Relaxed point defects in SiB3N4 (R-3m)

Each is one defect in a periodic cell, named by the atoms that it adds and removes. Nearby atoms may have rearranged, and its site needn't be the most stable one. Unless it was free, the lattice is the bulk crystal's, which may come from another functional.

B in place of one Si atom (B37N48Si11, charge -1), loosely relaxed in r2SCAN+rVV10:
96
Lattice="5.1635 -8.9434 0 -2.5817 -7.4528 6.7688 -7.7452 -1.4906 -6.7688" pbc="T T T"
Si -5.171 -5.961 -5.605
B -2.59 -10.43 -5.544
N -3.86 -11.168 -5.083
N -2.59 -8.96 -5.084
N -5.165 -8.945 -5.064
N -7.753 -4.467 -5.066
N -6.48 -2.229 -5.09
B -3.839 -8.24 -5.03
N -3.808 -6.772 -4.994
N -6.525 -6.746 -4.966
N -5.19 -4.372 -4.995
B -6.481 -3.67 -5.033
B -5.174 -13.395 -1.811
N -3.95 -12.622 -1.816
N -1.233 -12.626 -1.824
B -6.456 -11.175 -1.807
B -3.895 -11.178 -1.839
B -1.287 -11.18 -1.837
N -5.173 -10.504 -1.813
N -0.009 -10.505 -1.807
N -2.59 -10.426 -1.779
B -2.59 -8.922 -1.84
N -6.535 -8.152 -1.805
N -3.816 -8.153 -1.824
N -1.364 -8.152 -1.817
N 1.353 -8.151 -1.802
B -6.481 -6.71 -1.828
B -3.868 -6.708 -1.838
B -1.309 -6.707 -1.836
B 1.299 -6.707 -1.823
N -7.76 -6.04 -1.818
N -5.171 -5.956 -1.778
N -2.589 -6.031 -1.825
N -0.009 -5.952 -1.773
B -5.171 -4.451 -1.833
B -0.009 -4.443 -1.82
N -3.948 -3.68 -1.806
N -1.232 -3.673 -1.806
B -3.89 -2.233 -1.806
B -7.77 -8.918 -1.741
B 2.587 -8.918 -1.739
B -9.041 -6.724 -1.747
B -1.276 -2.221 -1.74
N -2.592 -1.482 -1.707
N -8.989 -8.158 -1.642
Si -2.592 -13.412 -1.191
Si -5.173 -8.936 -1.177
Si -0.007 -8.936 -1.172
Si -2.587 -4.466 -1.175
Si -2.597 -13.428 1.164
Si -5.189 -8.942 1.173
Si 0.009 -8.942 1.178
Si -2.578 -4.455 1.178
N -2.592 -16.397 1.699
B -3.924 -15.697 1.734
N -5.179 -11.931 1.746
B 3.887 -11.117 1.742
B -7.819 -8.956 1.733
B 2.639 -8.955 1.741
B -1.297 -15.65 1.801
N -3.96 -14.23 1.77
N -1.23 -14.2 1.796
B -5.176 -13.449 1.789
B -0.006 -13.426 1.816
N -2.595 -11.853 1.802
N -0.002 -11.92 1.758
N 2.597 -11.817 1.783
B -6.491 -11.167 1.789
B -3.878 -11.177 1.814
B -1.311 -11.175 1.815
B 1.314 -11.16 1.804
N -6.568 -9.725 1.772
N -3.822 -9.729 1.806
N -1.363 -9.728 1.807
N 1.387 -9.721 1.781
B -2.593 -8.959 1.822
N -2.586 -7.452 1.77
N -5.17 -7.372 1.81
N -0.002 -7.375 1.817
B -3.89 -6.697 1.825
B -1.279 -6.697 1.829
B 1.286 -6.704 1.806
N -1.226 -5.252 1.809
N -3.94 -5.248 1.812
B 0 -4.473 1.802
N -0.007 -13.485 4.949
B 1.274 -14.171 5.02
N -1.369 -11.128 4.959
N 1.348 -11.131 4.96
B -1.322 -9.676 5.026
N 1.22 -15.606 5.124
N 2.572 -13.405 5.054
N -2.59 -9.002 5.125
N -0.01 -8.934 5.059
Si -0.01 -11.918 5.596
Si -2.596 -7.443 5.872

B in place of one N atom (B37N47Si12, charge +2), loosely relaxed in r2SCAN+rVV10:
96
Lattice="5.1635 -8.9434 0 -2.5817 -7.4528 6.7688 -7.7452 -1.4906 -6.7688" pbc="T T T"
Si -2.655 -10.411 -5.618
Si -5.127 -5.972 -5.536
N -6.519 -6.746 -4.963
N -7.769 -4.46 -5.005
N -5.177 -4.364 -4.995
B -6.49 -3.697 -4.96
N -6.446 -2.248 -4.985
N -5.272 -9.009 -4.898
N -2.691 -8.826 -4.943
B -4.027 -8.334 -4.648
B -3.728 -6.783 -4.152
B -5.101 -13.431 -1.854
N -3.889 -12.653 -1.884
N -6.474 -8.189 -1.888
B -3.798 -6.75 -1.875
B -8.975 -6.745 -1.851
B -6.428 -6.75 -1.926
N -7.693 -6.066 -1.874
N -5.103 -5.998 -1.933
B -5.109 -4.476 -1.918
N -3.885 -3.715 -1.907
B -3.831 -2.265 -1.86
N -6.322 -12.651 -1.788
N -1.17 -12.666 -1.84
B -6.391 -11.202 -1.783
B -3.834 -11.208 -1.835
B -1.224 -11.216 -1.83
N -5.112 -10.538 -1.776
N -2.528 -10.465 -1.766
N 0.051 -10.543 -1.817
B -7.703 -8.958 -1.824
B -2.52 -8.971 -1.798
B 2.627 -8.962 -1.849
N -8.921 -8.186 -1.798
N -3.75 -8.198 -1.792
N -1.308 -8.188 -1.787
N 1.405 -8.192 -1.786
B 1.347 -6.755 -1.783
B -1.236 -6.749 -1.78
N -2.519 -6.07 -1.802
N -1.164 -3.716 -1.764
B -1.223 -2.27 -1.785
N -2.528 -1.52 -1.778
N -7.691 -10.459 -1.707
N 0.055 -5.992 -1.697
B 0.051 -4.491 -1.696
Si -2.546 -13.444 -1.239
Si -5.14 -8.957 -1.186
Si 0.053 -8.985 -1.151
Si -2.557 -4.481 -1.194
Si -2.644 -13.365 1.122
Si -5.198 -8.876 1.172
Si -0.034 -8.948 1.189
Si -2.621 -4.465 1.169
N -2.687 -16.328 1.748
N -2.638 -11.793 1.749
N -6.591 -9.644 1.748
B -3.989 -15.585 1.828
B -1.36 -15.592 1.813
N -1.309 -14.154 1.806
N -4.063 -14.118 1.772
B -0.069 -13.396 1.811
N -0.059 -11.905 1.765
N -5.189 -11.774 1.809
N 2.541 -11.842 1.79
B 1.249 -11.184 1.831
B 3.821 -11.172 1.813
B -6.509 -11.072 1.806
B -3.877 -11.065 1.806
B -1.352 -11.135 1.802
N -1.407 -9.691 1.819
N 3.756 -9.729 1.806
N -3.84 -9.64 1.82
B -7.828 -8.896 1.784
B -2.613 -8.892 1.822
N -2.632 -7.398 1.753
N -0.059 -7.363 1.788
N -5.239 -7.319 1.801
B -3.947 -6.656 1.815
B -1.326 -6.672 1.806
N -4.002 -5.219 1.792
N -1.242 -5.23 1.796
B -0.019 -4.458 1.825
N 1.293 -9.75 1.869
B 2.509 -9.01 1.862
B 1.212 -6.718 1.851
B -5.145 -13.186 2.066
N 1.271 -15.643 4.873
B 1.338 -14.205 4.903
N 0.051 -13.536 4.968
N 2.633 -13.442 4.97
N -2.525 -9.052 5.031
B -1.244 -9.714 5.073
N -1.306 -11.167 5.191
Si 0.104 -11.985 5.554
Si -2.557 -7.454 5.577

B in place of one N atom (B37N47Si12, charge -2), loosely relaxed in r2SCAN+rVV10:
96
Lattice="5.1635 -8.9434 0 -2.5817 -7.4528 6.7688 -7.7452 -1.4906 -6.7688" pbc="T T T"
Si -2.584 -10.437 -5.602
Si -5.167 -5.97 -5.588
N -5.167 -8.949 -5.024
N -2.58 -8.861 -4.993
B -3.859 -8.195 -4.95
N -3.802 -6.749 -4.964
N -7.747 -4.478 -4.998
N -5.161 -4.398 -4.963
N -6.38 -2.281 -4.998
N -6.526 -6.755 -4.949
B -6.44 -3.72 -4.945
B -5.198 -13.434 -1.856
N -4.003 -12.689 -1.867
N -1.162 -12.67 -1.887
B -6.483 -11.196 -1.855
N -5.24 -10.538 -1.878
N 0.085 -10.528 -1.88
N -3.812 -8.087 -1.887
N -1.331 -8.075 -1.876
B -3.858 -6.68 -1.882
B -1.28 -6.669 -1.859
B -5.132 -4.473 -1.88
B -3.836 -2.245 -1.86
B -7.726 -8.923 -1.781
B 2.572 -8.933 -1.78
N -8.957 -8.152 -1.791
B -9.016 -6.704 -1.783
B -6.456 -6.704 -1.78
B 1.298 -6.726 -1.774
N -5.149 -5.954 -1.804
N -2.566 -5.998 -1.848
N 0.02 -5.931 -1.751
B 0.016 -4.442 -1.8
N -3.898 -3.693 -1.845
N -1.203 -3.671 -1.771
B -1.262 -2.229 -1.808
N -2.548 -1.488 -1.756
B -3.951 -11.228 -1.705
B -1.203 -11.217 -1.709
B -2.572 -8.847 -1.709
N -6.507 -8.156 -1.737
N 1.347 -8.168 -1.718
N -7.743 -6.027 -1.739
B -2.577 -10.43 -1.366
Si -2.571 -13.318 -1.227
Si -5.077 -8.988 -1.225
Si -0.085 -8.991 -1.208
Si -2.571 -4.465 -1.174
Si -2.58 -13.36 1.132
Si -5.11 -8.973 1.12
Si -0.054 -8.978 1.141
Si -2.584 -4.476 1.176
N -2.581 -16.401 1.701
B -1.281 -15.649 1.747
N -3.935 -14.197 1.733
N -1.228 -14.203 1.74
N -6.511 -9.729 1.728
N -5.165 -7.384 1.74
B -3.881 -15.641 1.772
B -5.156 -13.43 1.796
B -0.009 -13.434 1.798
N -5.161 -11.926 1.765
N -0.007 -11.929 1.777
N 2.576 -11.852 1.818
B -6.462 -11.17 1.793
B 1.295 -11.174 1.811
B 3.856 -11.175 1.828
N 1.346 -9.733 1.754
N 3.797 -9.734 1.78
B -7.736 -8.962 1.768
B 2.571 -8.965 1.794
N -2.585 -7.461 1.783
N -0.005 -7.387 1.76
B -3.891 -6.71 1.8
B -1.282 -6.712 1.816
B 1.272 -6.715 1.8
N -3.945 -5.262 1.806
N -1.227 -5.263 1.819
B -0.004 -4.491 1.834
N -2.585 -11.857 1.93
B -3.857 -11.173 1.888
B -1.314 -11.173 1.892
N -3.814 -9.729 1.925
N -1.354 -9.729 1.939
B -2.585 -8.972 1.895
N 1.316 -11.164 4.934
N 1.22 -15.621 4.965
B 1.274 -14.183 4.954
N -0.004 -13.506 4.978
N 2.563 -13.44 5.001
N -1.353 -11.124 4.982
B -1.302 -9.68 4.95
N -2.573 -9.006 4.955
N -0.022 -8.94 5.007
Si -0.01 -11.936 5.605
Si -2.576 -7.444 5.601

B in place of one N atom (B37N47Si12, charge +1, atomic moments summing to 0.6 μB), loosely relaxed in r2SCAN+rVV10:
96
Lattice="5.1635 -8.9434 0 -2.5817 -7.4528 6.7688 -7.7452 -1.4906 -6.7688" pbc="T T T"
Si -5.144 -5.963 -5.66
Si -2.641 -10.428 -5.625
N -2.682 -8.843 -4.967
N -7.77 -4.465 -5.011
N -5.177 -4.372 -5.018
B -6.482 -3.706 -4.966
N -6.442 -2.258 -4.964
N -5.271 -9.025 -4.912
B -4.024 -8.342 -4.696
B -3.773 -6.77 -4.437
B -5.104 -13.425 -1.878
N -3.89 -12.648 -1.88
N -3.889 -3.711 -1.855
N -1.17 -12.657 -1.827
B -6.39 -11.199 -1.824
B -3.834 -11.202 -1.827
B -1.226 -11.209 -1.82
N -5.113 -10.531 -1.778
N 0.051 -10.537 -1.802
B -7.699 -8.951 -1.83
B -2.531 -8.957 -1.771
B 2.627 -8.958 -1.843
N -8.92 -8.181 -1.809
N -6.473 -8.182 -1.846
N -1.31 -8.184 -1.798
N 1.405 -8.188 -1.788
B -8.974 -6.738 -1.849
B -6.419 -6.74 -1.848
B -3.802 -6.744 -1.77
B -1.251 -6.741 -1.771
B 1.346 -6.748 -1.819
N -7.693 -6.062 -1.841
N -5.106 -5.991 -1.793
B -5.11 -4.479 -1.846
B 0.045 -4.489 -1.776
N -1.171 -3.714 -1.778
B -3.834 -2.264 -1.837
B -1.227 -2.268 -1.808
N -2.53 -1.516 -1.771
N -2.53 -10.459 -1.75
N -3.752 -8.187 -1.718
N -2.526 -6.068 -1.729
N 0.052 -5.99 -1.734
Si -2.545 -13.432 -1.221
Si 0.046 -8.972 -1.152
Si -2.549 -4.476 -1.153
Si -5.142 -8.962 -1.143
Si -2.637 -13.366 1.127
Si -5.211 -8.895 1.202
Si -0.03 -8.946 1.183
Si -2.611 -4.455 1.193
N -2.679 -16.336 1.763
B -3.985 -15.589 1.829
B -1.356 -15.598 1.821
N -1.3 -14.159 1.812
N -4.044 -14.124 1.769
B -0.063 -13.403 1.818
N -0.057 -11.911 1.769
N -5.174 -11.774 1.841
N -2.632 -11.796 1.771
N 2.541 -11.843 1.842
B 3.823 -11.175 1.827
B -6.508 -11.087 1.839
B -3.871 -11.065 1.838
B -1.349 -11.138 1.811
N -6.591 -9.655 1.826
N -1.403 -9.693 1.817
N 3.756 -9.735 1.791
B -7.824 -8.903 1.822
B -2.611 -8.894 1.835
N -2.629 -7.403 1.77
N -0.058 -7.367 1.802
N -5.235 -7.324 1.812
B -3.944 -6.662 1.824
B -1.325 -6.674 1.821
B 1.217 -6.718 1.84
N 1.226 -5.26 1.764
N -3.996 -5.223 1.801
N -1.237 -5.234 1.823
B -0.012 -4.469 1.814
B 1.249 -11.189 1.85
N 1.29 -9.757 1.869
N -3.836 -9.64 1.853
B 2.507 -9.018 1.855
B -5.14 -13.196 2.052
N 1.271 -15.639 4.886
B 1.335 -14.2 4.888
N 0.049 -13.53 4.911
N 1.419 -11.157 4.916
N 2.632 -13.438 4.958
N -1.311 -11.163 5.01
B -1.248 -9.712 4.976
N -2.528 -9.049 4.977
N 0.052 -8.964 5.012
Si 0.079 -11.966 5.499
Si -2.551 -7.464 5.567

B in place of one N atom (B37N47Si12, charge -1, atomic moments summing to 0.4 μB), loosely relaxed in r2SCAN+rVV10:
96
Lattice="5.1635 -8.9434 0 -2.5817 -7.4528 6.7688 -7.7452 -1.4906 -6.7688" pbc="T T T"
Si -2.583 -10.438 -5.614
Si -5.169 -5.969 -5.588
N -3.942 -11.222 -4.979
N -5.164 -8.948 -5.015
N -2.58 -8.867 -4.988
B -3.858 -8.196 -4.953
N -3.804 -6.751 -4.963
N -7.746 -4.477 -4.995
N -5.163 -4.398 -4.958
N -6.384 -2.28 -4.989
N -6.523 -6.755 -4.943
B -6.442 -3.721 -4.946
B -3.858 -6.671 -1.865
B -5.128 -4.475 -1.865
B -3.831 -2.248 -1.852
B -5.203 -13.44 -1.844
N -4.001 -12.688 -1.826
N -1.168 -12.672 -1.846
B -6.493 -11.2 -1.849
N -5.241 -10.537 -1.842
N 0.08 -10.527 -1.839
B -7.737 -8.925 -1.806
B 2.577 -8.933 -1.808
N -6.513 -8.157 -1.776
N 1.353 -8.164 -1.764
N -3.813 -8.086 -1.848
N -1.331 -8.076 -1.828
B -9.02 -6.708 -1.806
B -6.458 -6.707 -1.807
B -1.279 -6.66 -1.846
B 1.3 -6.719 -1.799
N -7.743 -6.03 -1.775
N -5.151 -5.953 -1.801
N -2.567 -6.001 -1.836
N 0.019 -5.929 -1.761
B 0.013 -4.439 -1.817
N -3.904 -3.692 -1.836
N -1.207 -3.672 -1.789
B -1.262 -2.231 -1.828
N -2.55 -1.489 -1.771
B -3.988 -11.247 -1.684
B -1.172 -11.237 -1.687
B -2.573 -8.807 -1.685
B -2.579 -10.43 -1.402
Si -2.576 -13.36 -1.203
Si -5.112 -8.967 -1.215
Si -0.043 -8.97 -1.192
Si -2.566 -4.459 -1.168
Si -2.578 -13.385 1.136
Si -5.132 -8.962 1.133
Si -0.028 -8.966 1.148
Si -2.579 -4.473 1.183
N -2.582 -16.401 1.719
B -3.882 -15.644 1.782
B -1.28 -15.649 1.769
N -3.936 -14.199 1.755
N -1.226 -14.204 1.764
B -5.16 -13.433 1.8
B -0.004 -13.435 1.806
N -5.162 -11.928 1.757
N -0.003 -11.929 1.771
N 2.58 -11.851 1.829
B -6.464 -11.174 1.799
B 1.299 -11.175 1.822
B 3.859 -11.174 1.83
N -6.517 -9.731 1.75
N 1.353 -9.733 1.779
B -7.741 -8.962 1.78
B 2.577 -8.963 1.804
N -2.583 -7.461 1.77
N -5.164 -7.381 1.759
N -0.003 -7.385 1.779
B -3.888 -6.707 1.804
B -1.28 -6.71 1.82
B 1.275 -6.712 1.811
N -3.941 -5.26 1.807
N -1.225 -5.263 1.824
B -0.001 -4.492 1.836
N -2.582 -11.857 1.877
B -3.858 -11.176 1.857
B -1.309 -11.175 1.863
N -3.809 -9.731 1.87
N -1.354 -9.731 1.88
B -2.582 -8.968 1.862
N 1.219 -15.618 4.948
B 1.271 -14.181 4.943
N 1.321 -11.162 4.939
B -1.305 -9.684 4.934
N -2.575 -9.009 4.931
N -0.004 -13.502 4.968
N 2.563 -13.44 4.996
N -1.355 -11.126 4.963
N -0.024 -8.94 4.995
N -1.217 -6.662 4.962
Si -0.015 -11.933 5.601
Si -2.58 -7.45 5.582

N in place of one Si atom (B36N49Si11, charge +1), loosely relaxed in r2SCAN+rVV10:
96
Lattice="5.1635 -8.9434 0 -2.5817 -7.4528 6.7688 -7.7452 -1.4906 -6.7688" pbc="T T T"
N -2.581 -10.437 -5.649
Si -5.167 -5.969 -5.604
N -2.583 -9.019 -5.187
N -6.517 -2.206 -5.189
B -3.871 -8.267 -5.093
B -6.508 -3.698 -5.093
N -6.521 -6.755 -4.966
N -3.794 -6.815 -5.024
N -5.212 -4.358 -5.022
N -1.225 -12.634 -1.869
B -1.275 -11.189 -1.857
B -2.58 -8.928 -1.866
N -3.806 -8.162 -1.862
N -1.354 -8.16 -1.853
B -3.86 -6.716 -1.861
B -5.163 -4.46 -1.851
B -5.16 -13.399 -1.8
N -3.938 -12.632 -1.832
B -6.438 -11.185 -1.792
B -3.884 -11.187 -1.85
N -5.162 -10.511 -1.817
N 0.002 -10.513 -1.815
N -2.58 -10.434 -1.815
N -6.532 -8.164 -1.763
B -6.47 -6.719 -1.804
B -1.299 -6.714 -1.85
B 1.306 -6.72 -1.792
N -7.754 -6.051 -1.78
N -5.165 -5.966 -1.791
N -2.58 -6.041 -1.848
N 0.004 -5.961 -1.765
B -0.002 -4.454 -1.791
N -3.94 -3.689 -1.806
B -3.886 -2.246 -1.782
N 1.367 -8.164 -1.744
N -1.222 -3.678 -1.745
N -5.163 -14.907 -1.648
N -7.745 -10.434 -1.642
B -7.743 -8.936 -1.634
B 2.58 -8.937 -1.622
B -9.028 -6.712 -1.642
B -1.285 -2.242 -1.623
N -2.581 -1.491 -1.625
N -8.961 -8.156 -1.423
Si -2.571 -13.403 -1.196
Si -5.143 -8.942 -1.178
Si -0.022 -8.948 -1.168
Si -2.593 -4.492 -1.168
Si -2.583 -13.424 1.152
Si -0.002 -8.955 1.186
Si -5.165 -8.946 1.177
Si -2.577 -4.472 1.189
N -2.579 -16.399 1.645
N 3.941 -9.656 1.579
B -3.879 -15.72 1.66
N -3.965 -14.27 1.714
N -5.191 -11.947 1.744
N 2.637 -11.796 1.741
B 3.931 -11.144 1.671
N -6.592 -9.722 1.723
N 1.431 -9.715 1.737
B -7.805 -8.921 1.663
B 2.644 -8.922 1.668
N 2.58 -7.459 1.654
N 0.002 -2.991 1.655
B -1.269 -15.64 1.793
N -1.221 -14.199 1.802
B -5.172 -13.469 1.765
B 0.008 -13.425 1.844
N -2.593 -11.869 1.836
N 0.021 -11.917 1.777
B -6.499 -11.169 1.768
B -3.876 -11.192 1.84
B 1.338 -11.158 1.786
N -2.583 -7.463 1.825
N -5.163 -7.378 1.829
N 0.002 -7.387 1.832
B 1.272 -6.707 1.798
N -1.221 -5.263 1.829
B 0 -4.501 1.799
B -1.303 -11.186 1.854
N -3.824 -9.744 1.855
N -1.353 -9.74 1.863
B -2.588 -8.974 1.871
B -3.882 -6.699 1.863
B -1.278 -6.71 1.856
N -3.928 -5.247 1.866
N 0.01 -13.507 4.974
N -1.365 -11.126 4.979
N 1.362 -11.139 4.955
B 1.286 -14.168 5.12
B -1.298 -9.69 5.123
N 1.217 -15.608 5.349
N -2.581 -9.03 5.348
Si 0.001 -11.926 5.572
Si -2.58 -7.453 5.878

N in place of one Si atom (B36N49Si11, charge +3), loosely relaxed in r2SCAN+rVV10:
96
Lattice="5.1635 -8.9434 0 -2.5817 -7.4528 6.7688 -7.7452 -1.4906 -6.7688" pbc="T T T"
Si -5.146 -5.96 -5.577
N -5.16 -8.948 -4.968
N -7.741 -4.476 -4.971
N -3.75 -11.113 -4.863
N -2.58 -10.438 -4.859
N -2.583 -9.081 -4.857
B -3.897 -8.252 -4.894
N -3.799 -6.822 -4.926
N -6.512 -6.749 -4.945
N -5.219 -4.359 -4.933
B -6.507 -3.729 -4.9
N -6.569 -2.174 -4.864
B -5.165 -13.405 -1.868
B -6.445 -11.19 -1.866
B -7.741 -8.937 -1.915
B 2.579 -8.936 -1.911
B -9.027 -6.71 -1.918
B -3.882 -2.245 -1.866
B -1.282 -2.246 -1.913
N -2.577 -1.49 -1.862
N -3.939 -12.633 -1.836
N -1.228 -12.635 -1.772
B -3.886 -11.19 -1.802
B -1.277 -11.193 -1.782
N -5.163 -10.512 -1.835
N -0.001 -10.513 -1.838
N -6.539 -8.162 -1.753
B -6.468 -6.717 -1.773
N -7.755 -6.056 -1.761
B -5.166 -4.464 -1.793
N -3.942 -3.689 -1.832
N -2.582 -10.437 -1.734
B -2.58 -8.929 -1.739
N -3.806 -8.162 -1.737
N -1.356 -8.159 -1.728
N 1.378 -8.16 -1.742
B -3.863 -6.712 -1.749
B -1.294 -6.711 -1.734
B 1.309 -6.712 -1.738
N -5.167 -5.965 -1.718
N -2.579 -6.044 -1.728
N 0.008 -5.96 -1.678
B 0.009 -4.457 -1.74
N -1.21 -3.673 -1.746
Si -2.601 -13.42 -1.159
Si -5.179 -8.964 -1.154
Si 0.017 -8.967 -1.153
Si -2.591 -4.45 -1.165
Si -2.607 -13.439 1.186
Si -5.194 -8.962 1.19
Si 0.024 -8.97 1.186
Si -2.573 -4.438 1.18
N -2.584 -16.399 1.792
B -1.265 -15.626 1.831
N -3.974 -14.286 1.803
N -1.221 -14.195 1.814
B 0.003 -13.413 1.824
N -5.201 -11.956 1.804
N -2.596 -11.871 1.839
N 0.029 -11.91 1.773
N 2.648 -11.782 1.807
B -1.304 -11.198 1.835
B 1.339 -11.154 1.842
N -3.832 -9.752 1.846
N -6.608 -9.721 1.81
N -1.351 -9.745 1.839
N 1.444 -9.708 1.815
N -5.166 -7.379 1.821
N 0.008 -7.386 1.816
B 1.271 -6.694 1.831
N -1.219 -5.255 1.812
N -3.929 -5.237 1.836
B 0.01 -4.505 1.83
B -3.859 -15.713 1.855
B -5.178 -13.472 1.859
B -6.503 -11.174 1.86
B -3.881 -11.206 1.851
B 3.937 -11.167 1.859
B -2.591 -9.039 1.929
B -7.788 -8.905 1.859
B 2.624 -8.902 1.863
B -3.931 -6.663 1.918
B -1.229 -6.68 1.911
N -2.582 -7.46 2.177
Si -2.583 -7.457 4.137
N 1.209 -15.603 4.644
N -2.577 -9.041 4.646
N -1.21 -6.663 4.639
B 1.281 -14.159 4.865
N 2.582 -13.419 4.907
N 1.355 -11.145 4.921
B -1.291 -9.702 4.869
N -0.001 -8.943 4.911
N 0.013 -13.503 5.059
N -1.357 -11.127 5.064
Si 0.029 -11.912 5.641

N in place of one Si atom (B36N49Si11, charge -1), loosely relaxed in r2SCAN+rVV10:
96
Lattice="5.1635 -8.9434 0 -2.5817 -7.4528 6.7688 -7.7452 -1.4906 -6.7688" pbc="T T T"
Si -5.177 -5.971 -5.633
N -3.798 -6.806 -5.034
N -7.739 -4.466 -4.955
N -5.204 -4.361 -5.033
N -5.158 -8.946 -4.942
B -3.847 -8.27 -4.93
N -6.511 -6.741 -4.931
B -6.497 -3.671 -4.932
N -3.797 -11.139 -4.817
N -2.585 -9.019 -4.84
N -6.516 -2.204 -4.834
N -2.575 -10.434 -4.429
B -7.773 -8.928 -1.899
B 2.604 -8.927 -1.912
N -6.527 -8.164 -1.863
N 1.356 -8.166 -1.873
B -9.033 -6.746 -1.895
B -6.473 -6.722 -1.856
B 1.305 -6.723 -1.866
N -7.749 -6.047 -1.863
B -0.002 -4.461 -1.88
N -1.225 -3.693 -1.901
B -1.26 -2.233 -1.93
B -5.168 -13.416 -1.822
B -6.453 -11.189 -1.826
N -5.167 -10.52 -1.753
N -0.004 -10.52 -1.758
B -3.863 -6.722 -1.793
B -1.304 -6.724 -1.809
N -5.165 -5.967 -1.763
N -2.584 -6.048 -1.81
N -0.004 -5.97 -1.792
B -5.165 -4.462 -1.8
N -3.942 -3.691 -1.829
B -3.88 -2.241 -1.839
N -2.582 -1.496 -1.841
N -3.946 -12.636 -1.749
N -1.224 -12.637 -1.732
B -3.886 -11.192 -1.713
B -1.284 -11.19 -1.708
B -2.585 -8.942 -1.701
N -3.807 -8.166 -1.733
N -1.363 -8.167 -1.74
N -2.585 -10.442 -1.575
Si -2.591 -13.456 -1.155
Si -5.202 -8.937 -1.157
Si 0.033 -8.936 -1.162
Si -2.564 -4.459 -1.218
Si -2.546 -4.437 1.132
Si -2.596 -13.467 1.184
Si -5.206 -8.935 1.18
Si 0.045 -8.935 1.177
N -5.186 -11.943 1.726
N 0.023 -11.913 1.734
N 2.639 -11.786 1.746
N -2.576 -7.455 1.74
N -3.919 -5.238 1.75
N -2.583 -16.398 1.84
N -3.973 -14.271 1.792
N -1.215 -14.195 1.844
B -5.178 -13.466 1.778
B 0.017 -13.421 1.801
N -2.59 -11.867 1.771
B -6.499 -11.169 1.777
B -3.873 -11.186 1.78
B -1.3 -11.181 1.779
B 1.343 -11.151 1.789
B 3.933 -11.11 1.844
N -6.594 -9.723 1.786
N -3.82 -9.739 1.764
N -1.348 -9.735 1.756
N 1.439 -9.712 1.785
B -2.583 -8.962 1.792
N -5.158 -7.371 1.832
N 0.009 -7.376 1.836
B -3.871 -6.692 1.811
B -1.275 -6.7 1.831
N -1.217 -5.251 1.797
B 0.006 -4.479 1.847
B -3.906 -15.731 1.864
B -1.275 -15.644 1.874
B -7.825 -8.935 1.864
B 2.673 -8.931 1.864
B 1.288 -6.699 1.863
N 1.238 -15.626 4.831
N -2.583 -9.01 4.809
N -1.244 -6.684 4.846
B 1.282 -14.197 4.868
N -0.002 -13.502 4.905
N -1.363 -11.146 4.897
N 1.354 -11.147 4.941
B -1.324 -9.687 4.853
N -0.005 -8.949 4.944
N 2.579 -13.422 4.952
Si -0.015 -11.937 5.544
Si -2.59 -7.471 5.715

N in place of one Si atom (B36N49Si11, charge +2, atomic moments summing to 0.7 μB), loosely relaxed in r2SCAN+rVV10:
96
Lattice="5.1635 -8.9434 0 -2.5817 -7.4528 6.7688 -7.7452 -1.4906 -6.7688" pbc="T T T"
Si -5.147 -5.959 -5.55
N -5.158 -8.949 -4.975
N -7.743 -4.474 -4.979
N -3.779 -11.131 -4.898
N -2.578 -10.437 -4.871
N -2.583 -9.047 -4.89
B -3.872 -8.263 -4.917
N -6.516 -6.751 -4.942
N -3.795 -6.818 -4.932
N -5.214 -4.356 -4.937
B -6.506 -3.701 -4.922
N -6.54 -2.193 -4.893
B -5.164 -13.403 -1.871
B -6.443 -11.189 -1.867
B -7.741 -8.937 -1.911
B 2.578 -8.936 -1.909
B -9.026 -6.709 -1.916
B -3.884 -2.245 -1.863
B -1.283 -2.246 -1.91
N -2.577 -1.491 -1.865
N -3.939 -12.634 -1.827
N -1.228 -12.636 -1.763
B -3.886 -11.19 -1.804
B -1.278 -11.193 -1.783
N -5.164 -10.512 -1.823
N 0 -10.512 -1.824
B -6.467 -6.717 -1.766
N -7.754 -6.055 -1.752
B -5.168 -4.462 -1.789
N -3.941 -3.69 -1.824
N -2.582 -10.437 -1.724
B -2.581 -8.93 -1.741
N -6.539 -8.162 -1.742
N -3.807 -8.162 -1.725
N -1.355 -8.16 -1.723
N 1.376 -8.161 -1.733
B -3.862 -6.716 -1.747
B -1.297 -6.713 -1.735
B 1.309 -6.713 -1.735
N -5.166 -5.965 -1.711
N -2.579 -6.042 -1.729
N 0.007 -5.961 -1.675
B 0.008 -4.457 -1.737
N -1.212 -3.674 -1.74
Si -2.592 -4.452 -1.153
Si -2.6 -13.418 -1.148
Si -5.178 -8.965 -1.14
Si 0.014 -8.966 -1.139
Si -2.611 -13.443 1.193
Si -5.2 -8.965 1.198
Si 0.032 -8.968 1.191
Si -2.569 -4.435 1.187
N -2.585 -16.401 1.788
B -3.881 -15.722 1.838
B -1.281 -15.634 1.835
N -3.972 -14.28 1.808
N -1.222 -14.197 1.816
B 0 -13.415 1.825
N -5.196 -11.952 1.802
N -2.594 -11.869 1.84
N 0.024 -11.914 1.772
N 2.64 -11.788 1.808
B -1.302 -11.198 1.834
B 1.34 -11.153 1.838
B 3.932 -11.142 1.837
N -3.829 -9.75 1.849
N -6.602 -9.722 1.818
N -1.349 -9.743 1.841
N 1.439 -9.711 1.815
B -7.807 -8.92 1.842
B 2.647 -8.918 1.84
N -5.169 -7.38 1.827
N 0.009 -7.389 1.826
B 1.284 -6.7 1.836
N -1.221 -5.255 1.82
N -3.928 -5.238 1.838
B 0.011 -4.491 1.834
B -5.175 -13.472 1.853
B -6.502 -11.171 1.855
B -3.882 -11.207 1.852
B -2.589 -9.037 1.927
B -3.936 -6.664 1.917
B -1.224 -6.678 1.913
N -2.583 -7.459 2.188
Si -2.582 -7.456 4.142
N 1.207 -15.602 4.636
N -2.579 -9.043 4.639
N -1.208 -6.661 4.634
B 1.281 -14.159 4.863
N 2.582 -13.42 4.899
N 1.354 -11.145 4.919
B -1.292 -9.701 4.867
N -0.001 -8.943 4.906
N 0.012 -13.503 5.056
N -1.358 -11.127 5.06
Si 0.029 -11.912 5.64
